Relaxed surfaces of NaW3C2N2 (P63/mmc)

Miller indices refer to the conventional cell with roughly a = 2.9 Å, c = 23.1 Å. A slab's termination, or an adsorbate's site, needn't be the most stable one. Unless it was free, the lattice is the bulk crystal's, which may come from another functional.

A (0001) slab (8 C, 8 N, 4 Na and 12 W atoms), relaxed in RPBE:
32
Lattice="2.9505 0 0 0 5.1104 0 0 0 38.2007" pbc="T T F"
Na 0 5.083 7.601
N 0 1.684 9.214
N 1.475 4.239 9.175
W 1.475 0.86 10.389
W 0 3.394 10.386
C 1.475 4.256 11.843
C 0 1.708 11.861
W 1.475 0.85 13.255
W 0 3.407 13.253
C 0 1.703 14.66
C 1.475 4.257 14.661
W 1.475 0.851 16.12
W 0 3.406 16.118
N 0 1.702 17.329
N 1.475 4.258 17.329
Na 0 0 19.101
Na 1.475 2.555 19.1
N 1.475 0.853 20.872
N 0 3.407 20.872
W 0 1.704 22.081
W 1.475 4.26 22.082
C 1.475 0.852 23.54
C 0 3.409 23.54
W 0 1.705 24.946
W 1.475 4.258 24.948
C 1.475 0.847 26.339
C 0 3.409 26.358
W 0 1.695 27.812
W 1.475 4.272 27.815
N 1.475 0.871 28.987
N 0 3.426 29.026
Na 1.475 2.583 30.599

A (0001) slab with O added as an adsorbate (32 C, 32 N, 16 Na, 1 O and 48 W atoms), relaxed in RPBE with the first 68 atoms held:
129
Lattice="5.901 5.1104 0 -5.901 5.1104 0 0 0 38.2007" pbc="T T F"
Na -2.95 5.083 6.351
Na 0 5.083 6.351
Na 2.95 5.083 6.351
Na 0 10.193 6.351
N -4.426 4.239 7.925
N -1.475 4.239 7.925
N 1.475 4.239 7.925
N 4.426 4.239 7.925
N 0 1.684 7.964
N -2.95 6.794 7.964
N 0 6.794 7.964
N 2.95 6.794 7.964
W -2.95 3.394 9.136
W 0 3.394 9.136
W 2.95 3.394 9.136
W -4.426 5.971 9.139
W -1.475 5.971 9.139
W 1.475 5.971 9.139
W 4.426 5.971 9.139
W 0 8.504 9.136
C 0 1.708 10.611
C -4.426 4.256 10.593
C -1.475 4.256 10.593
C 1.475 4.256 10.593
C 4.426 4.256 10.593
C -2.95 6.819 10.611
C 0 6.819 10.611
C 2.95 6.819 10.611
W -2.95 3.407 12.003
W 0 3.407 12.003
W 2.95 3.407 12.003
W -4.426 5.961 12.005
W -1.475 5.961 12.005
W 1.475 5.961 12.005
W 4.426 5.961 12.005
W 0 8.518 12.003
C 0 1.703 13.41
C -4.426 4.257 13.411
C -1.475 4.257 13.411
C 1.475 4.257 13.411
C 4.426 4.257 13.411
C -2.95 6.814 13.41
C 0 6.814 13.41
C 2.95 6.814 13.41
W -2.95 3.406 14.868
W 0 3.406 14.868
W 2.95 3.406 14.868
W -4.426 5.961 14.87
W -1.475 5.961 14.87
W 1.475 5.961 14.87
W 4.426 5.961 14.87
W 0 8.516 14.868
N 0 1.702 16.079
N -4.426 4.258 16.079
N -1.475 4.258 16.079
N 1.475 4.258 16.079
N 4.426 4.258 16.079
N -2.95 6.813 16.079
N 0 6.813 16.079
N 2.95 6.813 16.079
Na 0 0 17.851
Na -1.475 2.555 17.85
Na 1.475 2.555 17.85
Na -2.95 5.11 17.851
Na 0 5.11 17.851
Na 2.95 5.11 17.851
Na -1.475 7.666 17.85
Na 1.475 7.666 17.85
N -2.95 3.406 19.62
N 0.001 3.407 19.621
N 2.951 3.408 19.621
N -4.427 5.963 19.619
N -1.474 5.962 19.619
N 1.476 5.963 19.623
N 4.426 5.963 19.623
N -0.001 8.518 19.621
W 0 1.705 20.832
W -4.426 4.259 20.83
W -1.475 4.259 20.83
W 1.476 4.259 20.835
W 4.425 4.259 20.835
W -2.95 6.815 20.829
W 0 6.815 20.832
W 2.951 6.814 20.834
C -2.95 3.405 22.291
C 0.002 3.407 22.292
C 2.951 3.409 22.292
C -4.427 5.963 22.289
C -1.474 5.963 22.289
C 1.476 5.962 22.296
C 4.425 5.962 22.296
C -0.001 8.517 22.292
W -0.001 1.704 23.698
W -4.426 4.259 23.691
W -1.474 4.259 23.691
W 1.476 4.26 23.701
W 4.426 4.26 23.702
W -2.95 6.816 23.689
W 0.001 6.814 23.698
W 2.951 6.812 23.703
C -2.95 3.411 25.097
C 0 3.409 25.108
C 2.951 3.41 25.109
C -4.426 5.962 25.087
C -1.475 5.962 25.087
C 1.477 5.96 25.101
C 4.424 5.96 25.101
C 0 8.519 25.108
W -4.421 4.262 26.54
W -1.479 4.262 26.54
W -2.95 6.801 26.542
W -0.005 1.707 26.587
W 1.477 4.255 26.587
W 4.424 4.255 26.587
W 0.005 6.818 26.587
W 2.951 6.818 26.618
N -4.434 5.953 27.71
N -1.466 5.953 27.711
N 1.474 5.958 27.716
N 4.428 5.958 27.716
N -2.95 3.421 27.753
N -0.008 3.408 27.776
N 2.951 3.384 27.756
N 0.008 8.519 27.776
Na 1.516 2.394 29.541
Na -1.517 7.502 29.541
Na -4.402 4.453 29.631
Na -1.505 4.451 29.631
O -2.953 5.98 30.531

A (0001) slab with O added as an adsorbate (32 C, 32 N, 16 Na, 1 O and 48 W atoms), relaxed in RPBE with the first 68 atoms held:
129
Lattice="5.901 5.1104 0 -5.901 5.1104 0 0 0 38.2007" pbc="T T F"
Na -2.95 5.083 6.351
Na 0 5.083 6.351
Na 2.95 5.083 6.351
Na 0 10.193 6.351
N -4.426 4.239 7.925
N -1.475 4.239 7.925
N 1.475 4.239 7.925
N 4.426 4.239 7.925
N 0 1.684 7.964
N -2.95 6.794 7.964
N 0 6.794 7.964
N 2.95 6.794 7.964
W -2.95 3.394 9.136
W 0 3.394 9.136
W 2.95 3.394 9.136
W -4.426 5.971 9.139
W -1.475 5.971 9.139
W 1.475 5.971 9.139
W 4.426 5.971 9.139
W 0 8.504 9.136
C 0 1.708 10.611
C -4.426 4.256 10.593
C -1.475 4.256 10.593
C 1.475 4.256 10.593
C 4.426 4.256 10.593
C -2.95 6.819 10.611
C 0 6.819 10.611
C 2.95 6.819 10.611
W -2.95 3.407 12.003
W 0 3.407 12.003
W 2.95 3.407 12.003
W -4.426 5.961 12.005
W -1.475 5.961 12.005
W 1.475 5.961 12.005
W 4.426 5.961 12.005
W 0 8.518 12.003
C 0 1.703 13.41
C -4.426 4.257 13.411
C -1.475 4.257 13.411
C 1.475 4.257 13.411
C 4.426 4.257 13.411
C -2.95 6.814 13.41
C 0 6.814 13.41
C 2.95 6.814 13.41
W -2.95 3.406 14.868
W 0 3.406 14.868
W 2.95 3.406 14.868
W -4.426 5.961 14.87
W -1.475 5.961 14.87
W 1.475 5.961 14.87
W 4.426 5.961 14.87
W 0 8.516 14.868
N 0 1.702 16.079
N -4.426 4.258 16.079
N -1.475 4.258 16.079
N 1.475 4.258 16.079
N 4.426 4.258 16.079
N -2.95 6.813 16.079
N 0 6.813 16.079
N 2.95 6.813 16.079
Na 0 0 17.851
Na -1.475 2.555 17.85
Na 1.475 2.555 17.85
Na -2.95 5.11 17.851
Na 0 5.11 17.851
Na 2.95 5.11 17.851
Na -1.475 7.666 17.85
Na 1.475 7.666 17.85
N -2.952 3.407 19.621
N 0 3.408 19.621
N 2.951 3.408 19.621
N -4.426 5.96 19.619
N -1.475 5.961 19.622
N 1.475 5.963 19.625
N 4.426 5.961 19.622
N 0.001 8.517 19.621
W 0.001 1.706 20.831
W -4.426 4.258 20.829
W -1.474 4.258 20.832
W 1.475 4.258 20.837
W 4.425 4.258 20.832
W -2.951 6.816 20.831
W -0.001 6.814 20.833
W 2.952 6.814 20.833
C -2.948 3.405 22.293
C 0.003 3.408 22.295
C 2.948 3.408 22.295
C -4.426 5.962 22.289
C -1.474 5.963 22.292
C 1.475 5.962 22.295
C 4.424 5.963 22.292
C -0.003 8.515 22.293
W 0.001 1.703 23.695
W -4.426 4.26 23.691
W -1.473 4.258 23.696
W 1.475 4.263 23.707
W 4.423 4.258 23.696
W -2.951 6.813 23.695
W 0.002 6.812 23.702
W 2.949 6.812 23.702
C -2.944 3.41 25.097
C 0.001 3.404 25.106
C 2.949 3.404 25.106
C -4.426 5.968 25.091
C -1.482 5.96 25.097
C 4.432 5.96 25.097
C -0.006 8.521 25.097
C 1.475 5.963 25.152
W -4.426 4.261 26.539
W 0.01 1.703 26.566
W 1.475 4.224 26.564
W -1.469 4.259 26.566
W 4.42 4.259 26.566
W -2.96 6.813 26.566
W -0.035 6.829 26.56
W 2.985 6.829 26.56
N -4.426 5.942 27.748
N -1.478 5.94 27.728
N 4.428 5.94 27.728
N -2.972 3.412 27.761
N -0.004 3.404 27.787
N 2.955 3.404 27.787
N 1.475 6.005 27.843
N 0.021 8.523 27.761
O 1.475 6.134 29.189
Na -1.655 2.361 29.387
Na -1.296 7.471 29.387
Na -4.426 4.321 29.465
Na 1.475 3.895 29.571

A (0001) slab (32 C, 32 N, 16 Na and 48 W atoms), relaxed in RPBE with the first 68 atoms held:
128
Lattice="5.901 5.1104 0 -5.901 5.1104 0 0 0 38.2007" pbc="T T F"
Na -2.95 5.083 6.351
Na 0 5.083 6.351
Na 2.95 5.083 6.351
Na 0 10.193 6.351
N -4.426 4.239 7.925
N -1.475 4.239 7.925
N 1.475 4.239 7.925
N 4.426 4.239 7.925
N 0 1.684 7.964
N -2.95 6.794 7.964
N 0 6.794 7.964
N 2.95 6.794 7.964
W -2.95 3.394 9.136
W 0 3.394 9.136
W 2.95 3.394 9.136
W -4.426 5.971 9.139
W -1.475 5.971 9.139
W 1.475 5.971 9.139
W 4.426 5.971 9.139
W 0 8.504 9.136
C 0 1.708 10.611
C -4.426 4.256 10.593
C -1.475 4.256 10.593
C 1.475 4.256 10.593
C 4.426 4.256 10.593
C -2.95 6.819 10.611
C 0 6.819 10.611
C 2.95 6.819 10.611
W -2.95 3.407 12.003
W 0 3.407 12.003
W 2.95 3.407 12.003
W -4.426 5.961 12.005
W -1.475 5.961 12.005
W 1.475 5.961 12.005
W 4.426 5.961 12.005
W 0 8.518 12.003
C 0 1.703 13.41
C -4.426 4.257 13.411
C -1.475 4.257 13.411
C 1.475 4.257 13.411
C 4.426 4.257 13.411
C -2.95 6.814 13.41
C 0 6.814 13.41
C 2.95 6.814 13.41
W -2.95 3.406 14.868
W 0 3.406 14.868
W 2.95 3.406 14.868
W -4.426 5.961 14.87
W -1.475 5.961 14.87
W 1.475 5.961 14.87
W 4.426 5.961 14.87
W 0 8.516 14.868
N 0 1.702 16.079
N -4.426 4.258 16.079
N -1.475 4.258 16.079
N 1.475 4.258 16.079
N 4.426 4.258 16.079
N -2.95 6.813 16.079
N 0 6.813 16.079
N 2.95 6.813 16.079
Na 0 0 17.851
Na -1.475 2.555 17.85
Na 1.475 2.555 17.85
Na -2.95 5.11 17.851
Na 0 5.11 17.851
Na 2.95 5.11 17.851
Na -1.475 7.666 17.85
Na 1.475 7.666 17.85
N -2.95 3.406 19.622
N 0.001 3.407 19.622
N 2.95 3.407 19.622
N -4.425 5.961 19.621
N -1.476 5.961 19.621
N 1.475 5.963 19.624
N 4.426 5.963 19.624
N -0.001 8.517 19.622
W 0.001 1.704 20.832
W -4.427 4.258 20.831
W -1.474 4.258 20.831
W 1.476 4.259 20.834
W 4.425 4.259 20.834
W -2.95 6.815 20.831
W -0.001 6.814 20.832
W 2.95 6.813 20.835
C -2.951 3.404 22.291
C 0.001 3.407 22.29
C 2.951 3.408 22.292
C -4.426 5.962 22.291
C -1.475 5.962 22.291
C 1.475 5.962 22.294
C 4.426 5.962 22.294
C -0.001 8.517 22.29
W 0 1.703 23.698
W -4.426 4.258 23.694
W -1.475 4.258 23.694
W 1.476 4.259 23.699
W 4.425 4.259 23.699
W -2.95 6.815 23.698
W 0 6.814 23.698
W 2.95 6.813 23.704
C -2.95 3.405 25.101
C 0.001 3.405 25.104
C 2.951 3.41 25.11
C -4.425 5.964 25.097
C -1.476 5.964 25.097
C 1.476 5.959 25.098
C 4.425 5.959 25.098
C -0.001 8.516 25.104
W -4.428 4.263 26.537
W -1.473 4.262 26.537
W 0.002 1.698 26.571
W 1.478 4.263 26.568
W 4.423 4.263 26.568
W -2.95 6.806 26.561
W -0.002 6.808 26.571
W 2.95 6.811 26.619
N 1.465 5.977 27.714
N 4.436 5.977 27.713
N -0.02 3.419 27.767
N 2.951 3.387 27.778
N -2.95 3.455 27.77
N -4.415 5.947 27.773
N -1.486 5.947 27.773
N 0.02 8.529 27.767
Na 1.406 2.56 29.37
Na -1.405 7.67 29.37
Na -4.506 4.244 29.481
Na -1.395 4.244 29.481
